Relaxed structures from a DFT study of Mo(NH)(CO)2 adsorbed on Mo/N-terminated β-Mo2N(001)

They can include metastable forms and reference structures, such as a clean host or a free molecule. Learned potentials proposed many of the starting structures, and made any amorphous part.

A slab (C2HMo73N37O2), relaxed in rev-vdW-DF2 with the first 72 atoms held:
115
Lattice="12.0037 0 0 -3.0009 9.0027 0 0 0 27.5" pbc="T T F"
Mo 1.511 1.5 6
Mo 7.512 1.5 6
Mo -1.49 4.501 6
Mo 4.511 4.501 6
Mo 1.51 7.502 6
Mo 7.512 7.502 6
N 0.01 0 6.094
N 6.012 0 6.094
N 3.011 3.001 6.094
N 9.013 3.001 6.094
N 0.01 6.002 6.094
N 6.012 6.002 6.094
Mo 4.511 1.5 6.189
Mo 10.513 1.5 6.189
Mo 1.511 4.501 6.189
Mo 7.512 4.501 6.189
Mo -1.49 7.502 6.189
Mo 4.511 7.502 6.189
Mo 3.011 0 7.997
Mo 9.013 0 7.997
Mo 0.01 3.001 7.997
Mo 6.012 3.001 7.997
Mo 3.011 6.002 7.997
Mo 9.013 6.002 7.997
N 1.511 1.5 8.091
N 7.512 1.5 8.091
N -1.49 4.501 8.091
N 4.511 4.501 8.091
N 1.51 7.502 8.091
N 7.512 7.502 8.091
Mo 0.01 0 8.185
Mo 6.012 0 8.185
Mo 3.011 3.001 8.185
Mo 9.013 3.001 8.185
Mo 0.01 6.002 8.185
Mo 6.012 6.002 8.185
Mo 4.511 1.5 9.993
Mo 10.513 1.5 9.993
Mo 1.511 4.501 9.993
Mo 7.512 4.501 9.993
Mo -1.49 7.502 9.993
Mo 4.511 7.502 9.993
N 3.011 0 10.088
N 9.013 0 10.088
N 0.01 3.001 10.088
N 6.012 3.001 10.088
N 3.011 6.002 10.088
N 9.013 6.002 10.088
Mo 1.511 1.5 10.182
Mo 7.512 1.5 10.182
Mo -1.49 4.501 10.182
Mo 4.511 4.501 10.182
Mo 1.51 7.502 10.182
Mo 7.512 7.502 10.182
Mo 0.01 0 11.99
Mo 6.012 0 11.99
Mo 3.011 3.001 11.99
Mo 9.013 3.001 11.99
Mo 0.01 6.002 11.99
Mo 6.012 6.002 11.99
N 4.511 1.5 12.084
N 10.513 1.5 12.084
N 1.511 4.501 12.084
N 7.512 4.501 12.084
N -1.49 7.502 12.084
N 4.511 7.502 12.084
Mo 3.011 0 12.178
Mo 9.013 0 12.178
Mo 0.01 3.001 12.178
Mo 6.012 3.001 12.178
Mo 3.011 6.002 12.178
Mo 9.013 6.002 12.178
Mo -1.463 4.501 13.899
N 0.031 -0.001 14.039
N 6.008 6.008 14.037
N 6.026 0.014 14.052
N 3.017 2.997 14.073
N 9.026 3.012 14.088
N 0.02 5.987 14.073
Mo 1.516 7.51 14.084
Mo 7.459 7.548 14.064
Mo 1.548 1.468 14.178
Mo 7.497 1.54 14.18
Mo 10.522 1.482 14.241
Mo 4.512 4.527 14.191
Mo 7.462 4.453 14.243
Mo -1.413 7.544 14.234
Mo 4.507 1.494 14.279
Mo 1.535 4.544 14.28
Mo 4.517 7.467 14.269
Mo 8.956 6.026 15.944
Mo -0.075 2.904 16.012
Mo 5.99 2.975 15.977
N -1.487 4.486 15.958
Mo 2.996 5.979 15.995
Mo -2.943 8.985 16.02
Mo 0.018 8.977 15.999
Mo 3.063 8.991 16.045
Mo 6.004 8.995 15.957
Mo 9.034 2.854 16.137
Mo 2.971 3.002 16.058
Mo 6.094 5.918 16.115
N 1.559 7.519 16.216
N 7.467 7.576 16.193
N 4.501 4.486 16.339
Mo 0.001 6.067 16.28
N 1.548 1.461 16.361
N 7.466 1.478 16.388
N 10.546 2.741 17.673
Mo 10.024 4.718 17.921
C 8.164 5.416 17.86
O 6.92 5.482 18.083
C -0.209 6.022 18.233
H 10.622 2.009 18.39
O -0.551 5.827 19.391

A slab (C2HMo73N37O2), relaxed in rev-vdW-DF2 with the first 72 atoms held:
115
Lattice="12.0037 0 0 -3.0009 9.0027 0 0 0 27.5" pbc="T T F"
Mo 1.511 1.5 6
Mo 7.512 1.5 6
Mo -1.49 4.501 6
Mo 4.511 4.501 6
Mo 1.51 7.502 6
Mo 7.512 7.502 6
N 0.01 0 6.094
N 6.012 0 6.094
N 3.011 3.001 6.094
N 9.013 3.001 6.094
N 0.01 6.002 6.094
N 6.012 6.002 6.094
Mo 4.511 1.5 6.189
Mo 10.513 1.5 6.189
Mo 1.511 4.501 6.189
Mo 7.512 4.501 6.189
Mo -1.49 7.502 6.189
Mo 4.511 7.502 6.189
Mo 3.011 0 7.997
Mo 9.013 0 7.997
Mo 0.01 3.001 7.997
Mo 6.012 3.001 7.997
Mo 3.011 6.002 7.997
Mo 9.013 6.002 7.997
N 1.511 1.5 8.091
N 7.512 1.5 8.091
N -1.49 4.501 8.091
N 4.511 4.501 8.091
N 1.51 7.502 8.091
N 7.512 7.502 8.091
Mo 0.01 0 8.185
Mo 6.012 0 8.185
Mo 3.011 3.001 8.185
Mo 9.013 3.001 8.185
Mo 0.01 6.002 8.185
Mo 6.012 6.002 8.185
Mo 4.511 1.5 9.993
Mo 10.513 1.5 9.993
Mo 1.511 4.501 9.993
Mo 7.512 4.501 9.993
Mo -1.49 7.502 9.993
Mo 4.511 7.502 9.993
N 3.011 0 10.088
N 9.013 0 10.088
N 0.01 3.001 10.088
N 6.012 3.001 10.088
N 3.011 6.002 10.088
N 9.013 6.002 10.088
Mo 1.511 1.5 10.182
Mo 7.512 1.5 10.182
Mo -1.49 4.501 10.182
Mo 4.511 4.501 10.182
Mo 1.51 7.502 10.182
Mo 7.512 7.502 10.182
Mo 0.01 0 11.99
Mo 6.012 0 11.99
Mo 3.011 3.001 11.99
Mo 9.013 3.001 11.99
Mo 0.01 6.002 11.99
Mo 6.012 6.002 11.99
N 4.511 1.5 12.084
N 10.513 1.5 12.084
N 1.511 4.501 12.084
N 7.512 4.501 12.084
N -1.49 7.502 12.084
N 4.511 7.502 12.084
Mo 3.011 0 12.178
Mo 9.013 0 12.178
Mo 0.01 3.001 12.178
Mo 6.012 3.001 12.178
Mo 3.011 6.002 12.178
Mo 9.013 6.002 12.178
Mo 1.513 1.502 13.852
N 3.013 9.002 14.035
N 0.006 0.015 14.091
N 2.994 3.004 14.081
N 9.001 3.017 14.063
Mo 4.519 4.501 14.139
N 0.003 6.005 14.053
N 6.016 6.02 14.068
Mo 1.57 7.452 14.106
Mo 4.535 1.541 14.239
Mo 7.498 1.482 14.178
Mo 10.483 4.538 14.169
Mo 7.543 7.52 14.205
Mo 10.481 1.498 14.257
Mo 1.555 4.526 14.266
Mo 7.523 4.531 14.271
Mo -1.567 7.451 14.252
Mo 4.486 7.522 14.28
N 1.478 1.462 15.842
Mo 0.031 8.974 15.937
Mo 8.987 0.012 15.996
Mo -0.051 2.901 16.026
Mo 6.022 3.025 15.957
Mo -0.032 5.975 16.041
Mo 2.996 5.973 15.987
Mo 8.995 6.019 16.022
Mo 5.885 0.093 16.112
Mo 3.093 3.05 16.145
Mo 9.01 3.019 16.053
Mo 5.984 6.035 16.057
Mo 11.911 0.024 16.155
N 1.529 7.418 16.247
N 7.504 1.507 16.322
N 4.556 4.521 16.362
N 10.468 4.517 16.354
N 7.452 7.481 16.403
N -0.09 1.576 17.72
C 3.974 0.876 17.845
Mo 2.027 1.419 17.872
O 5.159 0.626 18.132
H 11.185 1.649 18.436
C 2.557 1.772 19.806
O 2.961 2.008 20.864

A slab (C2HMo73N37O2), relaxed in rev-vdW-DF2 with the first 72 atoms held:
115
Lattice="12.0037 0 0 -3.0009 9.0027 0 0 0 27.5" pbc="T T F"
Mo 1.511 1.5 6
Mo 7.512 1.5 6
Mo -1.49 4.501 6
Mo 4.511 4.501 6
Mo 1.51 7.502 6
Mo 7.512 7.502 6
N 0.01 0 6.094
N 6.012 0 6.094
N 3.011 3.001 6.094
N 9.013 3.001 6.094
N 0.01 6.002 6.094
N 6.012 6.002 6.094
Mo 4.511 1.5 6.189
Mo 10.513 1.5 6.189
Mo 1.511 4.501 6.189
Mo 7.512 4.501 6.189
Mo -1.49 7.502 6.189
Mo 4.511 7.502 6.189
Mo 3.011 0 7.997
Mo 9.013 0 7.997
Mo 0.01 3.001 7.997
Mo 6.012 3.001 7.997
Mo 3.011 6.002 7.997
Mo 9.013 6.002 7.997
N 1.511 1.5 8.091
N 7.512 1.5 8.091
N -1.49 4.501 8.091
N 4.511 4.501 8.091
N 1.51 7.502 8.091
N 7.512 7.502 8.091
Mo 0.01 0 8.185
Mo 6.012 0 8.185
Mo 3.011 3.001 8.185
Mo 9.013 3.001 8.185
Mo 0.01 6.002 8.185
Mo 6.012 6.002 8.185
Mo 4.511 1.5 9.993
Mo 10.513 1.5 9.993
Mo 1.511 4.501 9.993
Mo 7.512 4.501 9.993
Mo -1.49 7.502 9.993
Mo 4.511 7.502 9.993
N 3.011 0 10.088
N 9.013 0 10.088
N 0.01 3.001 10.088
N 6.012 3.001 10.088
N 3.011 6.002 10.088
N 9.013 6.002 10.088
Mo 1.511 1.5 10.182
Mo 7.512 1.5 10.182
Mo -1.49 4.501 10.182
Mo 4.511 4.501 10.182
Mo 1.51 7.502 10.182
Mo 7.512 7.502 10.182
Mo 0.01 0 11.99
Mo 6.012 0 11.99
Mo 3.011 3.001 11.99
Mo 9.013 3.001 11.99
Mo 0.01 6.002 11.99
Mo 6.012 6.002 11.99
N 4.511 1.5 12.084
N 10.513 1.5 12.084
N 1.511 4.501 12.084
N 7.512 4.501 12.084
N -1.49 7.502 12.084
N 4.511 7.502 12.084
Mo 3.011 0 12.178
Mo 9.013 0 12.178
Mo 0.01 3.001 12.178
Mo 6.012 3.001 12.178
Mo 3.011 6.002 12.178
Mo 9.013 6.002 12.178
Mo 1.534 1.487 13.95
N 3.047 2.98 14.041
N 9.006 3.01 14.035
N 0.013 0.01 14.105
Mo 10.451 4.56 14.085
N 0.018 5.996 14.052
N 6.016 5.999 14.075
N 3.033 8.97 14.058
Mo 10.447 1.421 14.233
Mo 4.57 1.524 14.229
Mo 7.535 1.502 14.158
Mo 4.502 4.49 14.188
Mo 1.596 4.561 14.201
Mo -1.472 7.487 14.245
Mo 1.524 7.468 14.179
Mo 7.498 7.536 14.186
Mo 7.527 4.489 14.277
Mo 4.555 7.535 14.274
Mo 5.94 0.049 16.042
N 1.532 1.498 15.986
Mo 6.004 2.981 16
Mo 0.015 3.082 15.954
Mo 9.014 5.988 15.986
Mo 5.992 8.97 15.993
Mo 9.061 2.899 16.085
Mo 3.018 3.12 16.095
Mo 0.144 5.933 16.085
Mo 2.948 5.944 16.073
Mo 6.033 5.972 16.064
Mo -0.078 8.946 16.067
N 10.46 4.559 16.228
Mo 9.013 8.843 16.157
N 7.494 1.478 16.308
N 1.532 7.531 16.327
N 4.58 4.515 16.379
N 7.456 7.465 16.392
C 1.553 3.856 17.414
O 1.487 5.187 17.649
N -1.469 8.754 17.673
Mo 0.927 1.819 17.914
C 11.037 2.034 18.011
O 9.807 2.206 18.047
H -1.404 7.991 18.356

A slab (C2HMo73N37O2), relaxed in rev-vdW-DF2 with the first 72 atoms held:
115
Lattice="12.0037 0 0 -3.0009 9.0027 0 0 0 27.5" pbc="T T F"
Mo 1.511 1.5 6
Mo 7.512 1.5 6
Mo -1.49 4.501 6
Mo 4.511 4.501 6
Mo 1.51 7.502 6
Mo 7.512 7.502 6
N 0.01 0 6.094
N 6.012 0 6.094
N 3.011 3.001 6.094
N 9.013 3.001 6.094
N 0.01 6.002 6.094
N 6.012 6.002 6.094
Mo 4.511 1.5 6.189
Mo 10.513 1.5 6.189
Mo 1.511 4.501 6.189
Mo 7.512 4.501 6.189
Mo -1.49 7.502 6.189
Mo 4.511 7.502 6.189
Mo 3.011 0 7.997
Mo 9.013 0 7.997
Mo 0.01 3.001 7.997
Mo 6.012 3.001 7.997
Mo 3.011 6.002 7.997
Mo 9.013 6.002 7.997
N 1.511 1.5 8.091
N 7.512 1.5 8.091
N -1.49 4.501 8.091
N 4.511 4.501 8.091
N 1.51 7.502 8.091
N 7.512 7.502 8.091
Mo 0.01 0 8.185
Mo 6.012 0 8.185
Mo 3.011 3.001 8.185
Mo 9.013 3.001 8.185
Mo 0.01 6.002 8.185
Mo 6.012 6.002 8.185
Mo 4.511 1.5 9.993
Mo 10.513 1.5 9.993
Mo 1.511 4.501 9.993
Mo 7.512 4.501 9.993
Mo -1.49 7.502 9.993
Mo 4.511 7.502 9.993
N 3.011 0 10.088
N 9.013 0 10.088
N 0.01 3.001 10.088
N 6.012 3.001 10.088
N 3.011 6.002 10.088
N 9.013 6.002 10.088
Mo 1.511 1.5 10.182
Mo 7.512 1.5 10.182
Mo -1.49 4.501 10.182
Mo 4.511 4.501 10.182
Mo 1.51 7.502 10.182
Mo 7.512 7.502 10.182
Mo 0.01 0 11.99
Mo 6.012 0 11.99
Mo 3.011 3.001 11.99
Mo 9.013 3.001 11.99
Mo 0.01 6.002 11.99
Mo 6.012 6.002 11.99
N 4.511 1.5 12.084
N 10.513 1.5 12.084
N 1.511 4.501 12.084
N 7.512 4.501 12.084
N -1.49 7.502 12.084
N 4.511 7.502 12.084
Mo 3.011 0 12.178
Mo 9.013 0 12.178
Mo 0.01 3.001 12.178
Mo 6.012 3.001 12.178
Mo 3.011 6.002 12.178
Mo 9.013 6.002 12.178
Mo 7.515 7.505 13.852
N 0.012 6.001 14.035
N 6 0.017 14.063
N 11.997 0.003 14.081
Mo 1.518 1.5 14.139
N 3.015 3.019 14.068
N 9.006 3.004 14.053
Mo -1.43 4.451 14.107
N 6.008 6.016 14.091
Mo 7.482 1.537 14.169
Mo 4.542 4.519 14.205
Mo -1.467 7.543 14.239
Mo 1.496 7.484 14.178
Mo 4.522 1.53 14.271
Mo 10.558 1.524 14.266
Mo 7.436 4.449 14.253
Mo 1.485 4.521 14.28
Mo 4.48 7.5 14.257
N 7.48 7.464 15.842
Mo 9.034 5.973 15.937
Mo 3.022 0.024 15.956
Mo -0.004 2.972 15.987
Mo 5.994 3.019 16.022
Mo 8.972 2.974 16.041
Mo 2.985 6.014 15.996
Mo 5.951 8.903 16.027
Mo 0.093 0.049 16.145
Mo 6.009 0.018 16.053
Mo 2.983 3.034 16.057
Mo -0.116 6.095 16.112
N -1.472 4.417 16.247
Mo 5.91 6.027 16.155
N 1.502 7.508 16.321
N 1.555 1.52 16.363
N 7.468 1.516 16.354
N 4.451 4.481 16.403
N 5.913 7.579 17.72
C -2.026 6.878 17.844
Mo 8.03 7.42 17.872
O -0.842 6.628 18.131
H 5.184 7.651 18.436
C 8.557 7.764 19.809
O 8.96 7.993 20.87

A slab (C2HMo73N37O2), relaxed in rev-vdW-DF2 with the first 72 atoms held:
115
Lattice="12.0037 0 0 -3.0009 9.0027 0 0 0 27.5" pbc="T T F"
Mo 1.511 1.5 6
Mo 7.512 1.5 6
Mo -1.49 4.501 6
Mo 4.511 4.501 6
Mo 1.51 7.502 6
Mo 7.512 7.502 6
N 0.01 0 6.094
N 6.012 0 6.094
N 3.011 3.001 6.094
N 9.013 3.001 6.094
N 0.01 6.002 6.094
N 6.012 6.002 6.094
Mo 4.511 1.5 6.189
Mo 10.513 1.5 6.189
Mo 1.511 4.501 6.189
Mo 7.512 4.501 6.189
Mo -1.49 7.502 6.189
Mo 4.511 7.502 6.189
Mo 3.011 0 7.997
Mo 9.013 0 7.997
Mo 0.01 3.001 7.997
Mo 6.012 3.001 7.997
Mo 3.011 6.002 7.997
Mo 9.013 6.002 7.997
N 1.511 1.5 8.091
N 7.512 1.5 8.091
N -1.49 4.501 8.091
N 4.511 4.501 8.091
N 1.51 7.502 8.091
N 7.512 7.502 8.091
Mo 0.01 0 8.185
Mo 6.012 0 8.185
Mo 3.011 3.001 8.185
Mo 9.013 3.001 8.185
Mo 0.01 6.002 8.185
Mo 6.012 6.002 8.185
Mo 4.511 1.5 9.993
Mo 10.513 1.5 9.993
Mo 1.511 4.501 9.993
Mo 7.512 4.501 9.993
Mo -1.49 7.502 9.993
Mo 4.511 7.502 9.993
N 3.011 0 10.088
N 9.013 0 10.088
N 0.01 3.001 10.088
N 6.012 3.001 10.088
N 3.011 6.002 10.088
N 9.013 6.002 10.088
Mo 1.511 1.5 10.182
Mo 7.512 1.5 10.182
Mo -1.49 4.501 10.182
Mo 4.511 4.501 10.182
Mo 1.51 7.502 10.182
Mo 7.512 7.502 10.182
Mo 0.01 0 11.99
Mo 6.012 0 11.99
Mo 3.011 3.001 11.99
Mo 9.013 3.001 11.99
Mo 0.01 6.002 11.99
Mo 6.012 6.002 11.99
N 4.511 1.5 12.084
N 10.513 1.5 12.084
N 1.511 4.501 12.084
N 7.512 4.501 12.084
N -1.49 7.502 12.084
N 4.511 7.502 12.084
Mo 3.011 0 12.178
Mo 9.013 0 12.178
Mo 0.01 3.001 12.178
Mo 6.012 3.001 12.178
Mo 3.011 6.002 12.178
Mo 9.013 6.002 12.178
N 3.017 2.992 14.036
N 8.977 3.022 14.041
Mo 10.489 4.515 13.95
N 0.001 0.005 14.052
N 6.008 0.003 14.075
Mo 1.572 1.442 14.086
N 0.007 5.992 14.106
N 5.989 6.034 14.058
Mo 10.428 1.441 14.201
Mo 7.521 1.512 14.188
Mo 4.488 4.5 14.158
Mo 7.454 4.478 14.229
Mo 1.576 4.581 14.233
Mo -1.508 7.518 14.245
Mo 1.524 7.469 14.186
Mo 7.497 7.537 14.179
Mo 4.496 1.512 14.277
Mo 4.466 7.468 14.274
Mo 3.008 0.014 15.987
Mo 0.003 2.921 15.953
Mo 6.018 3.02 15.999
N 10.491 4.505 15.986
Mo 3.029 6.034 15.993
Mo 6.084 5.953 16.042
Mo 5.991 0.03 16.064
Mo 9.077 0.058 16.074
Mo 11.88 0.071 16.085
Mo 9.005 2.882 16.095
Mo 2.964 3.103 16.085
Mo 9.1 6.059 16.066
N 1.563 1.445 16.228
Mo 0.009 6.164 16.158
N 4.531 4.525 16.309
N 7.492 7.474 16.327
N 7.444 1.488 16.379
N 1.567 7.54 16.392
C 10.469 2.147 17.415
O 10.536 0.816 17.646
N -1.514 6.251 17.673
Mo -0.907 4.183 17.914
O 2.216 3.8 18.044
C 0.986 3.97 18.014
H -1.582 7.011 18.359
